Relaxed point defects in InScCu2O4 (P2/m)

Each is one defect in a periodic cell, named by the atoms that it adds and removes. Nearby atoms may have rearranged, and its site needn't be the most stable one. Unless it was free, the lattice is the bulk crystal's, which may come from another functional.

One O vacancy (Cu16In8O31Sc8, charge +2), loosely relaxed in r2SCAN:
63
Lattice="-3.7946 6.5223 -5.7401 -3.7946 -6.5223 -5.7401 -11.3316 0 -0.0336" pbc="T T T"
In -13.263 -0.001 -11.448
O -11.317 -0.003 -10.448
Cu -14.162 1.666 -8.655
Cu -17.028 3.134 -8.653
Cu -11.305 3.192 -8.654
Cu -11.34 -3.186 -8.647
Cu -14.139 -1.676 -8.646
Cu -8.447 -1.555 -8.643
Cu -11.363 -0.003 -8.615
Cu -8.538 1.622 -8.634
Cu -6.641 0.177 -8.429
O -8.523 -4.888 -6.787
O -5.695 -3.268 -6.792
O -11.33 -3.15 -6.829
O -14.096 -1.662 -6.821
O -8.441 -1.61 -6.818
O -11.375 -0.009 -6.777
O -5.732 0.003 -6.796
O -8.448 1.621 -6.809
O -14.103 1.657 -6.831
O -11.322 3.148 -6.836
O -5.702 3.25 -6.787
O -8.522 4.885 -6.79
O -14.112 -4.978 -6.734
O -14.104 4.976 -6.73
Sc -12.185 -4.726 -5.963
Sc -12.183 4.713 -5.956
In -15.124 0 -5.866
Sc -6.664 -4.882 -5.795
In -15.107 -3.256 -5.767
In -9.434 -0.002 -5.752
In -15.105 3.254 -5.768
Sc -6.66 4.879 -5.794
In -9.414 -3.223 -5.722
Sc -12.279 -1.589 -5.698
Sc -6.583 -1.619 -5.728
Sc -12.279 1.581 -5.716
Sc -6.582 1.618 -5.682
In -9.418 3.226 -5.708
O -13.146 3.299 -4.751
O -10.479 -4.87 -4.738
O -4.787 -4.892 -4.71
O -13.153 -3.324 -4.744
O -7.498 -3.259 -4.727
O -10.409 -1.621 -4.667
O -4.733 -1.619 -4.705
O -13.218 -0.001 -4.741
O -7.519 -0.005 -4.671
O -10.414 1.614 -4.672
O -4.722 1.618 -4.698
O -7.502 3.265 -4.717
O -10.478 4.87 -4.728
O -4.771 4.9 -4.714
Cu -4.726 -1.622 -2.878
Cu -1.958 0.021 -2.894
Cu -4.694 1.613 -2.873
Cu -13.183 3.271 -2.917
Cu -10.306 -1.529 -2.839
Cu -7.663 -0.02 -2.839
Cu -10.33 1.529 -2.843
O -1.99 -0.003 -1.076
O -7.682 -0.007 -0.984
In -0.125 0.001 -0.069

One O vacancy (Cu16In8O31Sc8, charge +1, atomic moments summing to 0.8 μB), relaxed in r2SCAN:
63
Lattice="-3.7946 6.5223 -5.7401 -3.7946 -6.5223 -5.7401 -11.3316 0 -0.0336" pbc="T T T"
In -13.261 -0.001 -11.473
In -7.521 0.002 -11.16
O -11.319 -0.003 -10.468
Cu -17.019 -3.207 -8.677
Cu -11.339 -3.201 -8.654
Cu -14.152 -1.64 -8.651
Cu -6.343 0.055 -8.69
Cu -14.174 1.648 -8.656
Cu -17.035 3.158 -8.674
Cu -11.326 3.222 -8.653
Cu -8.467 -1.626 -8.61
Cu -11.368 -0.004 -8.631
Cu -8.467 1.629 -8.607
O -8.509 -4.892 -6.806
O -11.346 -3.177 -6.828
O -5.718 -3.241 -6.819
O -14.109 -1.636 -6.826
O -8.47 -1.618 -6.787
O -11.387 -0.005 -6.789
O -5.766 0.002 -6.848
O -14.113 1.636 -6.833
O -8.468 1.614 -6.783
O -11.342 3.177 -6.828
O -5.719 3.231 -6.816
O -8.511 4.891 -6.811
O -14.138 -4.96 -6.735
O -14.132 4.962 -6.726
Sc -12.231 -4.752 -5.943
In -15.141 0 -5.854
Sc -12.227 4.745 -5.934
Sc -6.617 -4.902 -5.813
In -15.126 -3.257 -5.796
In -15.125 3.255 -5.798
Sc -6.615 4.901 -5.821
In -9.426 -3.243 -5.714
Sc -12.287 -1.59 -5.702
Sc -6.604 -1.62 -5.749
In -9.451 -0.002 -5.738
Sc -12.287 1.586 -5.714
Sc -6.603 1.615 -5.733
In -9.422 3.241 -5.715
O -13.169 -3.286 -4.76
O -13.168 3.276 -4.764
O -10.481 -4.882 -4.738
O -4.849 -4.787 -4.671
O -7.508 -3.266 -4.731
O -10.428 -1.622 -4.659
O -4.751 -1.61 -4.726
O -13.206 0.003 -4.699
O -7.522 -0.005 -4.683
O -10.43 1.62 -4.668
O -4.745 1.609 -4.72
O -7.506 3.269 -4.731
O -4.846 4.789 -4.675
O -10.475 4.88 -4.733
Cu -4.738 -1.614 -2.898
Cu -13.144 0.037 -2.857
Cu -7.638 -0.015 -2.855
Cu -4.708 1.614 -2.892
Cu -10.372 -1.501 -2.824
Cu -10.395 1.518 -2.832
O -7.674 -0.005 -1.005
O -1.832 0.003 -0.987

One Sc vacancy (Cu16In8O32Sc7, charge -3), loosely relaxed in r2SCAN:
63
Lattice="-3.7946 6.5223 -5.7401 -3.7946 -6.5223 -5.7401 -11.3316 0 -0.0336" pbc="T T T"
O -11.327 -0.008 -10.47
O -17.13 -0.286 -10.358
Cu -11.267 -3.1 -8.691
Cu -16.987 -3.27 -8.633
Cu -14.191 -1.631 -8.637
Cu -8.526 -1.632 -8.622
Cu -11.394 0.007 -8.64
Cu -14.05 1.631 -8.613
Cu -8.559 1.63 -8.61
Cu -5.782 -0.162 -8.548
O -14.352 -4.893 -6.882
O -11.251 -2.976 -6.915
O -8.441 -4.892 -6.825
O -5.724 -3.254 -6.77
O -14.161 -1.601 -6.829
O -8.464 -1.638 -6.798
O -11.401 0.038 -6.81
O -14.164 1.63 -6.796
O -8.481 1.63 -6.797
O -11.4 3.223 -6.811
O -14.161 4.861 -6.83
O -8.465 4.899 -6.797
O -5.71 0.009 -6.741
O -5.711 3.252 -6.74
In -15.055 -6.483 -5.763
In -9.532 -6.484 -5.773
In -15.054 -3.302 -5.764
In -9.531 -3.299 -5.772
Sc -12.293 -1.714 -5.766
Sc -6.628 -1.648 -5.751
In -9.484 -0.016 -5.787
Sc -12.295 1.631 -5.767
In -9.485 3.277 -5.786
Sc -6.629 4.91 -5.751
Sc -12.294 4.975 -5.766
Sc -6.627 -4.892 -5.749
In -15.102 -0.015 -5.748
Sc -6.627 1.63 -5.749
In -15.101 3.275 -5.749
O -7.544 0.009 -4.759
O -7.544 3.252 -4.759
O -10.235 -4.892 -4.657
O -4.813 -4.892 -4.675
O -7.531 -3.253 -4.73
O -10.425 -1.601 -4.704
O -4.79 -1.638 -4.706
O -13.188 0.038 -4.722
O -10.423 1.63 -4.743
O -4.773 1.631 -4.703
O -13.187 3.223 -4.722
O -10.425 4.863 -4.704
O -4.791 4.898 -4.707
O -13.335 -2.976 -4.617
Cu -7.475 -0.161 -2.951
Cu -7.599 -3.268 -2.9
Cu -10.395 -1.631 -2.897
Cu -4.733 -1.631 -2.882
Cu -13.192 0.009 -2.893
Cu -10.541 1.627 -2.926
Cu -4.691 1.631 -2.891
Cu -1.987 -3.1 -2.808
O -7.458 -0.284 -1.175
O -1.93 -0.008 -1.03

One In vacancy (Cu16In7O32Sc8, charge -3), relaxed in r2SCAN:
63
Lattice="-3.7946 6.5223 -5.7401 -3.7946 -6.5223 -5.7401 -11.3316 0 -0.0336" pbc="T T T"
O -16.746 0.001 -10.39
O -11.352 0.001 -10.443
Cu -8.568 -1.7 -8.595
Cu -14.198 -1.633 -8.637
Cu -16.917 0.004 -8.61
Cu -11.392 -0.001 -8.627
Cu -14.198 1.635 -8.638
Cu -8.565 1.71 -8.594
O -14.014 -4.73 -6.889
O -14.014 4.73 -6.889
O -8.494 -4.879 -6.802
O -11.363 -3.239 -6.801
O -5.743 -3.232 -6.801
O -14.167 -1.632 -6.811
O -8.469 -1.617 -6.778
O -11.396 0 -6.807
O -5.735 0.001 -6.756
O -14.167 1.634 -6.812
O -8.469 1.619 -6.777
O -11.364 3.241 -6.8
O -5.743 3.234 -6.801
O -8.495 4.881 -6.802
Sc -12.378 -4.948 -5.763
Sc -6.544 -4.948 -5.754
In -15.129 -3.362 -5.781
In -9.461 -3.275 -5.76
Sc -12.307 -1.654 -5.792
In -9.461 0.002 -5.761
Sc -12.309 1.655 -5.793
In -9.462 3.276 -5.758
Sc -6.546 4.948 -5.756
Sc -12.377 4.951 -5.764
Sc -6.615 -1.655 -5.726
In -3.795 0.002 -5.742
Sc -6.615 1.656 -5.726
In -3.799 3.364 -5.746
O -13.187 0.001 -4.761
O -10.427 -4.881 -4.721
O -13.184 -3.232 -4.724
O -7.561 -3.238 -4.717
O -10.453 -1.616 -4.741
O -4.755 -1.632 -4.711
O -7.528 0.001 -4.715
O -10.455 1.617 -4.742
O -4.755 1.635 -4.71
O -13.184 3.235 -4.725
O -7.56 3.241 -4.717
O -10.427 4.883 -4.72
O -4.909 -4.723 -4.628
O -4.911 4.727 -4.629
Cu -7.566 -3.261 -2.889
Cu -1.909 -3.26 -2.876
Cu -10.353 -1.695 -2.923
Cu -4.724 -1.641 -2.886
Cu -7.541 0.001 -2.895
Cu -2.005 0.004 -2.907
Cu -4.719 1.641 -2.885
Cu -10.358 1.691 -2.923
Cu -7.566 3.262 -2.889
Cu -1.906 3.261 -2.876
O -7.571 0.001 -1.08
O -2.175 0.001 -1.128
In -5.666 0.001 -0.023

One interstitial O atom (Cu16In8O33Sc8, charge -2), loosely relaxed in r2SCAN:
65
Lattice="-3.7946 6.5223 -5.7401 -3.7946 -6.5223 -5.7401 -11.3316 0 -0.0336" pbc="T T T"
In -13.252 -0.002 -11.383
O -16.995 0.008 -10.554
O -11.286 -0.011 -10.462
Cu -17.076 0.031 -8.734
Cu -16.835 -3.252 -8.598
Cu -14.297 -1.829 -8.576
Cu -8.611 -1.394 -8.63
Cu -11.115 0.061 -8.629
Cu -8.59 1.508 -8.617
Cu -14.308 1.844 -8.641
O -11.339 -3.262 -6.906
O -5.76 0.036 -6.886
O -8.508 -4.93 -6.807
O -8.506 -1.59 -6.807
O -11.343 0.032 -6.8
O -14.146 1.677 -6.815
O -11.402 3.259 -6.831
O -14.148 4.847 -6.816
O -14.196 -4.791 -6.747
O -5.651 -3.259 -6.736
O -14.196 -1.73 -6.749
O -8.545 1.573 -6.745
O -5.631 3.261 -6.742
O -8.544 4.95 -6.744
Sc -12.279 -1.645 -5.853
In -15.142 0.008 -5.882
Sc -12.281 -4.875 -5.849
Sc -6.62 -4.895 -5.815
In -9.447 -3.259 -5.82
Sc -6.621 -1.625 -5.81
Sc -12.29 1.62 -5.788
Sc -6.632 1.642 -5.835
In -9.467 3.261 -5.806
Sc -12.29 4.902 -5.795
Sc -6.631 4.881 -5.833
In -9.459 0.002 -5.644
In -3.79 3.262 -5.621
In -3.792 -3.261 -5.28
O -12.899 -3.258 -4.775
O -7.531 -3.262 -4.761
O -13.202 -0.011 -4.813
O -7.53 3.262 -4.787
O -4.905 -5.113 -4.745
O -10.439 -4.861 -4.731
O -10.441 -1.66 -4.732
O -4.904 -1.408 -4.744
O -7.493 0.015 -4.721
O -4.795 1.593 -4.717
O -10.478 1.676 -4.665
O -13.157 3.263 -4.698
O -10.479 4.846 -4.667
O -4.793 4.93 -4.716
O -3.76 -3.26 -3.185
Cu -1.958 -0.057 -2.959
Cu -7.511 3.258 -2.975
Cu -13.072 -3.256 -2.91
Cu -7.546 -3.273 -2.926
Cu -10.529 -1.844 -2.901
Cu -4.79 -1.502 -2.877
Cu -7.324 -0.039 -2.888
Cu -4.826 1.394 -2.891
Cu -10.5 1.829 -2.834
O -7.548 -0.027 -1.058
O -1.965 -0.037 -1.145
In -11.347 -0.006 -0.14

One interstitial O atom (Cu16In8O33Sc8, charge -1, atomic moments summing to 1 μB), loosely relaxed in r2SCAN:
65
Lattice="-3.7946 6.5223 -5.7401 -3.7946 -6.5223 -5.7401 -11.3316 0 -0.0336" pbc="T T T"
In -13.254 -0.009 -11.4
O -16.992 0.01 -10.552
O -11.294 -0.009 -10.467
Cu -17.055 0.003 -8.733
Cu -16.858 -3.256 -8.605
Cu -14.297 -1.815 -8.574
Cu -8.615 -1.473 -8.635
Cu -11.176 0.053 -8.635
Cu -8.604 1.592 -8.613
Cu -14.238 1.759 -8.638
O -11.341 -3.262 -6.897
O -5.756 0.035 -6.882
O -8.513 -4.925 -6.809
O -8.519 -1.598 -6.812
O -11.351 0.03 -6.805
O -14.152 1.666 -6.817
O -11.404 3.259 -6.828
O -5.641 3.259 -6.764
O -14.152 4.857 -6.818
O -8.543 4.927 -6.756
O -14.189 -4.8 -6.749
O -5.659 -3.261 -6.743
O -14.193 -1.722 -6.747
O -8.538 1.595 -6.749
Sc -12.273 -4.886 -5.862
Sc -12.275 -1.64 -5.863
In -15.148 0.001 -5.861
Sc -6.623 -4.894 -5.817
In -9.456 -3.262 -5.797
Sc -6.631 -1.628 -5.829
Sc -12.29 1.626 -5.781
Sc -6.636 1.632 -5.812
In -9.477 3.259 -5.773
Sc -12.287 4.893 -5.782
Sc -6.633 4.889 -5.815
In -9.461 0.009 -5.665
In -3.789 3.261 -5.637
In -3.78 -3.259 -5.343
O -12.907 -3.265 -4.764
O -7.536 -3.261 -4.758
O -13.201 -0.014 -4.811
O -7.521 3.263 -4.782
O -4.895 -5.059 -4.732
O -10.441 -4.876 -4.722
O -10.444 -1.648 -4.722
O -4.909 -1.454 -4.735
O -7.502 0.004 -4.724
O -4.793 1.599 -4.713
O -10.478 1.665 -4.664
O -13.167 3.261 -4.704
O -10.476 4.854 -4.664
O -4.794 4.924 -4.718
O -3.663 -3.221 -3.177
Cu -13.258 -0.008 -2.992
Cu -7.505 3.261 -2.969
Cu -13.091 -3.262 -2.919
Cu -7.562 -3.27 -2.922
Cu -10.449 -1.76 -2.899
Cu -4.823 -1.592 -2.88
Cu -7.382 -0.052 -2.894
Cu -4.817 1.494 -2.89
Cu -10.5 1.814 -2.835
O -7.551 -0.033 -1.066
O -1.96 -0.034 -1.142
In -11.352 0.003 -0.119

One interstitial Sc atom (Cu16In8O32Sc9, charge +3), loosely relaxed in r2SCAN:
65
Lattice="-3.7946 6.5223 -5.7401 -3.7946 -6.5223 -5.7401 -11.3316 0 -0.0336" pbc="T T T"
O -16.981 0.004 -10.466
O -11.335 0.019 -10.454
Cu -14.101 -1.624 -8.669
Cu -14.225 1.595 -8.654
Cu -8.522 1.572 -8.662
Cu -11.414 -3.25 -8.618
Cu -8.488 -1.634 -8.612
Cu -16.985 0.011 -8.641
Cu -11.42 -0.011 -8.616
Cu -16.643 2.508 -8.612
O -8.33 4.894 -6.983
O -5.786 3.369 -6.921
O -14.121 -4.887 -6.819
O -8.479 -4.868 -6.842
O -11.447 -3.274 -6.777
O -5.721 -3.219 -6.781
O -14.155 -1.627 -6.826
O -8.47 -1.628 -6.788
O -11.448 0.014 -6.775
O -5.714 -0.041 -6.776
O -14.119 1.622 -6.823
O -8.483 1.615 -6.838
O -11.394 3.257 -6.82
O -14.114 4.896 -6.828
Sc -12.266 -4.938 -5.791
Sc -6.634 -4.903 -5.785
In -15.136 -3.281 -5.837
In -9.47 -3.262 -5.761
Sc -12.281 -1.631 -5.818
Sc -6.672 -1.629 -5.754
In -15.133 0.024 -5.822
In -9.47 0.004 -5.76
Sc -6.634 1.648 -5.792
Sc -12.267 1.678 -5.788
In -15.132 3.283 -5.825
In -9.425 3.264 -5.819
Sc -12.276 4.891 -5.735
Sc -6.619 4.897 -5.591
O -4.78 -4.914 -4.751
O -4.783 1.665 -4.76
O -10.364 4.896 -4.771
O -10.436 -4.908 -4.736
O -7.519 -3.277 -4.726
O -10.448 -1.63 -4.727
O -7.516 0.024 -4.731
O -10.439 1.645 -4.731
O -7.535 3.247 -4.716
O -13.194 3.257 -4.733
O -4.746 4.888 -4.698
O -13.322 -3.073 -4.506
O -4.535 -1.634 -4.478
O -13.324 -0.205 -4.499
Sc -2.864 -1.652 -3.101
Cu -7.561 -3.238 -2.907
Cu -5.633 -1.652 -2.855
Cu -10.351 -1.627 -2.909
Cu -7.556 -0.032 -2.912
Cu -12.862 0.717 -2.861
Cu -10.438 1.649 -2.909
Cu -4.725 1.702 -2.929
Cu -13.21 3.234 -2.907
O -1.981 -0.088 -1.147
O -7.6 0.002 -1.084
In -11.333 -0.019 -0.065
In -5.63 0.001 -0.092

One interstitial In atom (Cu16In9O32Sc8, charge +3), loosely relaxed in r2SCAN:
65
Lattice="-3.7946 6.5223 -5.7401 -3.7946 -6.5223 -5.7401 -11.3316 0 -0.0336" pbc="T T T"
In -7.577 -0.009 -11.453
O -16.969 0.019 -10.48
O -11.323 0 -10.454
Cu -14.144 -1.629 -8.653
Cu -16.996 0.098 -8.665
Cu -14.301 1.646 -8.66
Cu -11.345 -3.204 -8.634
Cu -8.573 -1.632 -8.606
Cu -11.349 -0.059 -8.635
Cu -8.482 1.635 -8.617
Cu -16.79 2.747 -8.613
O -14.142 -4.918 -6.849
O -8.47 -4.889 -6.789
O -11.394 -3.283 -6.816
O -5.745 -3.265 -6.81
O -14.153 -1.63 -6.828
O -8.495 -1.631 -6.79
O -11.395 0.021 -6.816
O -5.743 0.004 -6.812
O -8.471 1.63 -6.789
O -14.142 1.655 -6.849
O -11.38 3.271 -6.819
O -5.717 3.251 -6.799
O -14.149 4.892 -6.815
O -8.47 4.892 -6.828
In -15.149 -3.302 -5.91
Sc -12.239 -1.63 -5.933
In -15.15 0.04 -5.907
Sc -12.281 -4.922 -5.822
Sc -6.657 -1.629 -5.804
Sc -12.281 1.662 -5.822
Sc -12.287 4.891 -5.768
In -9.459 -6.512 -5.75
Sc -6.637 -4.883 -5.711
In -9.456 -3.259 -5.74
In -9.456 -0.002 -5.742
Sc -6.636 1.623 -5.714
In -9.458 3.251 -5.748
In -3.782 3.27 -5.715
Sc -6.623 4.892 -5.622
O -10.468 -4.881 -4.732
O -4.753 -4.873 -4.704
O -13.243 -3.205 -4.695
O -7.504 -3.234 -4.712
O -10.484 -1.631 -4.723
O -4.692 -1.631 -4.677
O -13.244 -0.057 -4.691
O -7.506 -0.024 -4.712
O -10.468 1.618 -4.732
O -4.754 1.614 -4.705
O -13.175 3.242 -4.739
O -7.528 3.26 -4.714
O -10.42 4.892 -4.729
O -4.771 4.891 -4.686
In -2.829 -1.643 -3.228
Cu -7.495 -3.164 -2.896
Cu -10.439 -1.63 -2.899
Cu -5.274 -1.631 -2.856
Cu -7.497 -0.097 -2.897
Cu -13.005 0.498 -2.871
Cu -10.506 1.61 -2.921
Cu -4.688 1.63 -2.877
Cu -13.202 3.162 -2.923
O -7.586 -0.011 -1.08
O -1.921 0.013 -1.054

One interstitial In atom (Cu16In9O32Sc8, charge +1), relaxed in r2SCAN:
65
Lattice="-3.7946 6.5223 -5.7401 -3.7946 -6.5223 -5.7401 -11.3316 0 -0.0336" pbc="T T T"
In -13.264 0.006 -11.423
O -16.993 0.015 -10.531
O -11.311 0.009 -10.455
Cu -17.03 0.043 -8.707
Cu -14.245 -1.728 -8.628
Cu -8.583 -1.531 -8.622
Cu -11.277 0.004 -8.632
Cu -8.927 1.086 -8.644
Cu -14.219 1.723 -8.645
In -7.518 3.233 -8.44
O -11.35 -3.259 -6.862
O -5.757 0.049 -6.851
O -8.512 -4.921 -6.81
O -14.161 -4.847 -6.811
O -5.695 -3.26 -6.8
O -14.161 -1.671 -6.812
O -8.511 -1.6 -6.808
O -11.36 0.014 -6.814
O -8.513 1.602 -6.813
O -14.152 1.661 -6.829
O -11.39 3.262 -6.835
O -5.676 3.264 -6.798
O -14.152 4.865 -6.828
O -8.509 4.921 -6.809
In -15.129 0.007 -5.861
Sc -12.282 -4.882 -5.829
Sc -6.633 -4.891 -5.835
In -9.453 -3.26 -5.781
Sc -12.281 -1.637 -5.829
Sc -6.631 -1.629 -5.836
Sc -12.295 1.627 -5.789
Sc -12.294 4.898 -5.789
In -3.803 -3.259 -5.68
In -9.469 -0.005 -5.68
Sc -6.61 1.6 -5.699
In -9.498 3.263 -5.74
In -3.776 3.262 -5.663
Sc -6.613 4.921 -5.706
O -13.048 -3.258 -4.754
O -7.513 -3.26 -4.76
O -13.199 -0.01 -4.791
O -7.535 3.26 -4.766
O -4.85 -5.007 -4.743
O -10.444 -4.87 -4.721
O -10.445 -1.65 -4.72
O -4.846 -1.512 -4.741
O -7.513 -0.008 -4.715
O -10.464 1.642 -4.705
O -4.77 1.609 -4.702
O -13.166 3.263 -4.739
O -10.464 4.883 -4.705
O -4.771 4.916 -4.7
Cu -13.239 -0.033 -2.966
Cu -12.505 -3.257 -2.916
Cu -7.535 -3.261 -2.926
Cu -10.424 -1.718 -2.904
Cu -5.097 -1.107 -2.898
Cu -7.468 -0.004 -2.891
Cu -4.787 1.531 -2.884
Cu -10.452 1.731 -2.887
Cu -13.115 3.261 -2.915
Cu -7.526 3.261 -2.938
O -7.565 -0.012 -1.073
O -1.964 -0.047 -1.109
In -11.334 -0.002 -0.121

One interstitial In atom (Cu16In9O32Sc8, charge +2, atomic moments summing to 0.9 μB), loosely relaxed in r2SCAN:
65
Lattice="-3.7946 6.5223 -5.7401 -3.7946 -6.5223 -5.7401 -11.3316 0 -0.0336" pbc="T T T"
In -18.911 -0.004 -11.506
O -16.966 0.015 -10.503
O -11.331 0.024 -10.451
Cu -16.948 0.084 -8.682
Cu -14.309 1.618 -8.662
Cu -16.735 2.703 -8.665
Cu -11.312 -3.211 -8.633
Cu -14.202 -1.63 -8.632
Cu -8.606 -1.633 -8.605
Cu -11.317 -0.051 -8.633
Cu -8.551 1.629 -8.626
O -14.17 -4.899 -6.849
O -8.485 -4.896 -6.803
O -11.375 -3.256 -6.819
O -5.72 -3.28 -6.829
O -14.158 -1.631 -6.802
O -8.519 -1.631 -6.796
O -11.377 -0.007 -6.82
O -5.718 0.019 -6.83
O -14.17 1.636 -6.85
O -8.487 1.634 -6.802
O -11.37 3.287 -6.845
O -5.724 3.271 -6.812
O -14.153 4.891 -6.814
O -8.476 4.892 -6.809
Sc -12.283 -4.905 -5.861
Sc -12.283 1.645 -5.862
In -9.469 -6.514 -5.755
Sc -6.635 -4.878 -5.77
In -15.137 -3.275 -5.797
Sc -12.268 -1.633 -5.843
Sc -6.645 -1.629 -5.848
In -15.137 0.014 -5.796
Sc -6.636 1.613 -5.769
In -15.116 3.263 -5.768
In -9.469 3.253 -5.753
Sc -12.288 4.889 -5.779
In -9.462 -3.264 -5.737
In -9.463 0.001 -5.739
Sc -6.629 4.892 -5.497
O -13.173 3.245 -4.761
O -10.467 -4.895 -4.738
O -4.781 -4.895 -4.71
O -13.175 -3.301 -4.749
O -7.506 -3.243 -4.744
O -10.463 -1.632 -4.71
O -4.829 -1.63 -4.726
O -13.173 0.039 -4.749
O -7.509 -0.017 -4.741
O -10.468 1.632 -4.738
O -4.781 1.633 -4.711
O -7.535 3.236 -4.711
O -10.435 4.892 -4.717
O -4.751 4.89 -4.681
Cu -7.482 -3.173 -2.923
Cu -10.423 -1.631 -2.893
Cu -5.294 -1.629 -2.887
Cu -7.487 -0.088 -2.92
Cu -12.933 0.558 -2.924
Cu -10.514 1.636 -2.921
Cu -4.751 1.633 -2.887
Cu -13.157 3.175 -2.941
In -2.784 -1.628 -2.802
O -7.578 -0.027 -1.102
O -1.929 -0.011 -1.071

O in place of one Cu atom (Cu15In8O33Sc8, charge -1), loosely relaxed in r2SCAN:
64
Lattice="-3.7946 6.5223 -5.7401 -3.7946 -6.5223 -5.7401 -11.3316 0 -0.0336" pbc="T T T"
In -7.556 0 -11.359
O -16.936 -0.001 -10.561
O -11.311 -0.002 -10.499
Cu -11.309 -0.002 -8.67
Cu -8.728 -1.75 -8.62
Cu -14.144 -1.534 -8.614
Cu -14.152 1.533 -8.616
Cu -8.732 1.745 -8.618
O -6.753 0.011 -7.482
O -5.7 -3.278 -6.859
O -5.699 3.272 -6.859
O -14.18 -4.881 -6.806
O -8.475 -4.882 -6.816
O -11.345 -3.295 -6.826
O -8.618 -1.709 -6.798
O -14.122 -1.579 -6.788
O -11.354 -0.001 -6.844
O -5.398 -0.01 -6.848
O -14.125 1.578 -6.79
O -8.62 1.706 -6.795
O -11.345 3.293 -6.826
O -14.177 4.88 -6.805
O -8.474 4.877 -6.816
Sc -6.626 -1.567 -6.011
Sc -6.626 1.565 -6.005
Sc -12.237 -1.659 -5.857
Sc -12.237 1.657 -5.859
Sc -12.309 -4.94 -5.765
Sc -6.613 -4.873 -5.778
In -15.125 -3.239 -5.798
In -15.122 3.239 -5.798
Sc -12.306 4.937 -5.762
Sc -6.612 4.872 -5.783
In -9.45 -3.286 -5.668
In -9.442 -0.002 -5.748
In -9.452 3.285 -5.666
In -3.665 -0.002 -5.51
O -13.17 -3.239 -4.786
O -7.468 -3.211 -4.762
O -7.465 -0.002 -4.811
O -13.171 3.236 -4.785
O -7.467 3.21 -4.764
O -10.433 -4.928 -4.702
O -4.791 -4.854 -4.695
O -10.456 -1.619 -4.697
O -4.8 -1.635 -4.73
O -13.048 0 -4.706
O -10.457 1.615 -4.699
O -4.799 1.634 -4.732
O -10.43 4.926 -4.7
O -4.792 4.852 -4.698
Cu -13.158 -3.149 -2.969
Cu -7.435 -0.005 -2.972
Cu -13.164 3.138 -2.969
Cu -7.4 -3.218 -2.921
Cu -4.832 -1.71 -2.901
Cu -10.505 -1.595 -2.877
Cu -13.02 0.002 -2.875
Cu -10.508 1.592 -2.879
Cu -4.83 1.71 -2.902
Cu -7.402 3.22 -2.922
O -7.551 -0.002 -1.136
O -1.873 -0.001 -1.021
In -5.651 -0.002 -0.069

O in place of one Sc atom (Cu16In8O33Sc7, charge -1), loosely relaxed in r2SCAN:
64
Lattice="-3.7946 6.5223 -5.7401 -3.7946 -6.5223 -5.7401 -11.3316 0 -0.0336" pbc="T T T"
In -13.284 0.043 -11.422
In -7.548 -0.048 -11.318
O -11.257 0.002 -10.451
O -17.071 -0.215 -10.371
Cu -11.171 -3.068 -8.666
Cu -14.262 -1.646 -8.584
Cu -5.662 -0.103 -8.561
Cu -11.263 -0.007 -8.624
Cu -8.584 1.62 -8.583
Cu -14.112 1.679 -8.58
Cu -8.649 -1.663 -8.546
O -14.45 -4.906 -6.896
O -11.171 -2.925 -6.897
O -8.416 -4.889 -6.788
O -5.612 -3.26 -6.761
O -14.163 -1.621 -6.777
O -11.36 0.039 -6.802
O -14.188 1.639 -6.771
O -8.492 1.63 -6.767
O -11.372 3.244 -6.819
O -14.182 4.862 -6.764
O -8.457 -1.623 -6.741
O -5.68 0.015 -6.75
O -5.679 3.248 -6.726
O -8.454 4.91 -6.749
Sc -12.297 1.64 -5.858
Sc -6.602 -4.89 -5.752
Sc -12.252 -1.701 -5.766
Sc -6.609 -1.629 -5.771
Sc -6.621 4.887 -5.758
Sc -12.263 4.999 -5.788
In -9.497 -3.287 -5.714
In -9.469 -0.004 -5.709
In -3.761 -0.003 -5.67
Sc -6.623 1.633 -5.745
In -9.471 3.287 -5.745
In -3.72 -3.215 -5.555
In -3.766 3.258 -5.642
O -4.747 -4.887 -4.662
O -7.461 -3.253 -4.728
O -7.51 0.008 -4.728
O -13.156 0.058 -4.709
O -4.782 1.621 -4.657
O -10.486 1.656 -4.736
O -13.146 3.234 -4.703
O -7.526 3.252 -4.729
O -10.22 -4.873 -4.61
O -13.26 -3.009 -4.602
O -10.42 -1.591 -4.639
O -4.815 -1.585 -4.638
O -10.431 4.86 -4.649
O -4.822 4.852 -4.625
Cu -10.984 1.702 -2.985
Cu -7.506 -3.245 -2.901
Cu -7.359 -0.192 -2.927
Cu -13.092 0.028 -2.885
Cu -13.039 3.235 -2.884
Cu -1.855 -3.136 -2.793
Cu -10.477 -1.662 -2.833
Cu -4.833 -1.557 -2.818
Cu -4.747 1.608 -2.847
O -9.414 1.325 -1.915
O -7.338 -0.321 -1.16
O -1.856 -0.01 -1.021
